Relaxed structures: P63/mmc Dy(0001) on R-3m Y2C(0001)

1 cell of Dy(0001) on 1 of Y2C(0001), with [1-210] along [1-210]; the film is strained by −0.3% and −0.3% in the plane and +0.3% along its normal. The learned potential PET-MAD placed the film on the substrate, for up to three pairs of terminations. DFT then relaxed up to 6 Å on each side of the interface, with the rest of the substrate held and the rest of the film rigid, and the same atoms of each slab alone.

The interface (C2Dy5Y4), relaxed in r2SCAN+rVV10:
11
Lattice="3.6102 0 0 -1.8051 3.1265 0 0 0 38.4" pbc="T T F"
Y 0.017 2.097 7.583
C 1.819 1.056 8.877
Y 0.02 0.013 10.262
Y 1.838 1.07 13.645
C 0.033 0.028 14.99
Y 0.03 2.117 16.337
Dy -0.046 0.094 19.583
Dy -0.028 2.189 22.341
Dy -0.023 0.117 25.12
Dy -0.021 2.2 27.985
Dy -0.012 0.111 30.735

The strained slab of P63/mmc Dy(0001) alone (Dy5), relaxed in r2SCAN+rVV10:
5
Lattice="3.6102 0 0 -1.8051 3.1265 0 0 0 25.6" pbc="T T F"
Dy -0.034 0.181 7.263
Dy -0.009 2.254 9.986
Dy -0.003 0.171 12.801
Dy -0.001 2.254 15.667
Dy 0.008 0.165 18.416
